Relaxed crystal structures

Hf2ZrSnN (Cmcm), relaxed in r2SCAN:
{"group": "Cmcm", "cell": {"a": 3.406, "b": 11.595, "c": 9.009}, "sites": [["Hf", "8f", 0, 0.3764, 0.0391], ["Zr", "4c", 0, 0.0403, 0.25], ["Sn", "4c", 0, 0.7485, 0.25], ["N", "4a", 0, 0, 0]]}

Hf2ZrAlN (Cmcm), relaxed in r2SCAN:
{"group": "Cmcm", "cell": {"a": 3.324, "b": 11.343, "c": 8.96}, "sites": [["Hf", "8f", 0, 0.3716, 0.0405], ["Zr", "4c", 0, 0.0437, 0.25], ["Al", "4c", 0, 0.7491, 0.25], ["N", "4a", 0, 0, 0]]}

Hf2ZrZnN (Cmcm), relaxed in r2SCAN:
{"group": "Cmcm", "cell": {"a": 3.325, "b": 11.238, "c": 8.856}, "sites": [["Hf", "8f", 0, 0.3716, 0.0463], ["Zr", "4c", 0, 0.049, 0.25], ["Zn", "4c", 0, 0.7488, 0.25], ["N", "4a", 0, 0, 0]]}

Hf2ZrGaC (Cmcm), relaxed in r2SCAN:
{"group": "Cmcm", "cell": {"a": 3.381, "b": 11.35, "c": 8.978}, "sites": [["Hf", "8f", 0, 0.3711, 0.0454], ["Zr", "4c", 0, 0.0487, 0.25], ["Ga", "4c", 0, 0.7505, 0.25], ["C", "4a", 0, 0, 0]]}
